Relaxed structures: Ba(110) on W2C(111) (ζ-Fe2N structure)

The metal film is strained to fit the substrate, and the learned potential PET-MAD placed it. DFT then relaxed the substrate's upper half and the film's two nearest planes, with the rest of the film rigid.

The strained film alone (32 Ba atoms), relaxed in r2SCAN+rVV10:
32
Lattice="-10.1765 6.9967 0 -10.8613 -6.9967 0 0 0 32.1116" pbc="T T F"
Ba -12.26 -2.755 16.148
Ba -6.674 4.263 16.145
Ba -9.785 -6.204 16.162
Ba -6.968 -2.737 16.158
Ba -14.687 0.748 16.162
Ba -9.472 0.734 16.16
Ba -4.193 0.772 16.16
Ba -11.89 4.277 16.161
Ba -14.879 -2.804 19.551
Ba -9.619 -2.801 19.554
Ba -4.352 -2.803 19.566
Ba -17.332 0.697 19.561
Ba -12.074 0.697 19.563
Ba -6.816 0.697 19.556
Ba -1.551 0.693 19.562
Ba -9.273 4.192 19.56
Ba -12.236 -2.884 23.058
Ba -6.977 -2.884 23.058
Ba -19.954 0.614 23.058
Ba -14.695 0.614 23.058
Ba -9.435 0.614 23.058
Ba -4.176 0.614 23.058
Ba -11.894 4.112 23.058
Ba -6.634 4.112 23.058
Ba -14.866 -2.884 26.6
Ba -9.606 -2.884 26.6
Ba -17.324 0.614 26.6
Ba -12.065 0.614 26.6
Ba -6.806 0.614 26.6
Ba -1.546 0.614 26.6
Ba -14.524 4.112 26.6
Ba -9.264 4.112 26.6

The substrate's slab alone (36 C and 72 W atoms), relaxed in r2SCAN+rVV10:
108
Lattice="-10.1765 6.9967 0 -10.8613 -6.9967 0 0 0 32.1116" pbc="T T F"
C -17.311 -2.426 5.5
C -10.298 -2.426 5.5
C -13.462 4.571 5.5
W -17.538 -0.291 5.623
W -10.526 -0.291 5.623
W -3.513 -0.291 5.623
C -18.834 1.266 5.622
C -11.822 1.266 5.622
C -4.809 1.266 5.622
W -15.232 -2.286 5.773
W -8.219 -2.286 5.773
W -11.383 4.711 5.773
W -12.291 -2.539 6.158
W -5.278 -2.539 6.158
W -8.442 4.457 6.158
C -12.141 -4.617 6.342
C -13.76 -0.995 6.308
C -6.747 -0.995 6.308
C -15.304 2.38 6.342
C -8.292 2.38 6.342
C -9.911 6.001 6.308
W -10.042 -4.396 6.373
W -13.206 2.601 6.373
W -6.193 2.601 6.373
W -14.212 -4.628 6.717
W -7.199 -4.628 6.717
W -10.363 2.369 6.717
W -15.243 0.372 6.924
W -8.231 0.372 6.924
W -1.218 0.372 6.924
W -19.361 0.063 7.44
W -12.348 0.063 7.44
W -5.336 0.063 7.44
W -17.068 -1.857 7.73
W -10.055 -1.857 7.73
W -3.042 -1.857 7.73
W -14.243 -2.066 8.267
W -7.23 -2.066 8.267
W -10.394 4.931 8.267
W -12.014 -3.974 8.517
W -15.178 3.022 8.517
W -8.165 3.022 8.517
C -14.095 -4.141 8.732
C -7.083 -4.141 8.732
C -15.679 -0.592 8.719
C -8.666 -0.592 8.719
C -1.654 -0.592 8.719
C -10.246 2.855 8.732
W -9.164 -4.27 8.983
W -12.328 2.727 8.983
W -5.315 2.727 8.983
W -17.092 0.824 9.302
W -10.08 0.824 9.302
W -3.067 0.824 9.302
C -10.584 -2.795 9.532
C -19.178 0.703 9.532
C -12.166 0.703 9.532
C -5.153 0.703 9.532
C -13.748 4.201 9.532
C -6.735 4.201 9.532
W -11.091 -6.431 9.735
W -14.255 0.566 9.735
W -7.242 0.566 9.735
W -12.039 -1.367 10.057
W -5.026 -1.367 10.057
W -8.19 5.63 10.057
W -16.11 -1.698 10.501
W -9.097 -1.698 10.501
W -12.261 5.298 10.501
W -13.904 -3.448 10.735
W -6.891 -3.447 10.735
W -10.055 3.549 10.735
W -11.123 -3.797 11.274
W -14.287 3.199 11.274
W -7.274 3.199 11.274
W -19.023 1.277 11.575
W -12.01 1.277 11.575
W -4.997 1.277 11.575
C -10.945 -5.906 11.739
C -14.109 1.09 11.739
C -7.096 1.09 11.739
W -16.236 0.985 11.977
W -9.224 0.985 11.977
W -2.211 0.985 11.977
W -13.946 -0.986 12.227
W -6.933 -0.986 12.227
W -10.097 6.01 12.227
W -18.163 -1.239 12.555
W -11.15 -1.239 12.555
W -4.137 -1.239 12.555
C -16.052 -0.969 12.637
C -9.039 -0.969 12.637
C -2.026 -0.969 12.637
C -7.458 -4.595 12.689
C -10.622 2.401 12.689
C -3.609 2.401 12.689
W -15.902 -3.049 12.846
W -8.889 -3.049 12.846
W -12.053 3.948 12.846
W -12.993 -3.306 13.254
W -5.98 -3.306 13.254
W -9.144 3.691 13.254
C -10.898 -3.097 13.54
C -14.062 3.9 13.54
C -7.05 3.9 13.54
W -10.783 -5.099 13.555
W -13.947 1.897 13.555
W -6.934 1.897 13.555

The strained film alone (32 Ba atoms), relaxed in r2SCAN+rVV10:
32
Lattice="-10.1765 6.9967 0 -10.8613 -6.9967 0 0 0 32.1116" pbc="T T F"
Ba -12.301 -3.119 15.978
Ba -7.041 -3.119 15.978
Ba -20.019 0.379 15.978
Ba -14.759 0.379 15.978
Ba -9.5 0.379 15.978
Ba -4.24 0.379 15.978
Ba -11.958 3.877 15.978
Ba -6.699 3.877 15.978
Ba -14.941 -3.114 19.358
Ba -9.682 -3.114 19.358
Ba -17.399 0.384 19.358
Ba -12.14 0.384 19.358
Ba -6.881 0.384 19.358
Ba -1.621 0.384 19.358
Ba -14.598 3.883 19.358
Ba -9.339 3.883 19.358
Ba -12.305 -3.121 22.898
Ba -7.046 -3.12 22.898
Ba -20.023 0.378 22.898
Ba -14.764 0.378 22.898
Ba -9.504 0.378 22.898
Ba -4.245 0.378 22.898
Ba -11.963 3.876 22.898
Ba -6.703 3.876 22.898
Ba -14.935 -3.121 26.44
Ba -9.676 -3.121 26.44
Ba -17.394 0.378 26.44
Ba -12.134 0.378 26.44
Ba -6.875 0.378 26.44
Ba -1.615 0.378 26.44
Ba -14.593 3.876 26.44
Ba -9.333 3.876 26.44
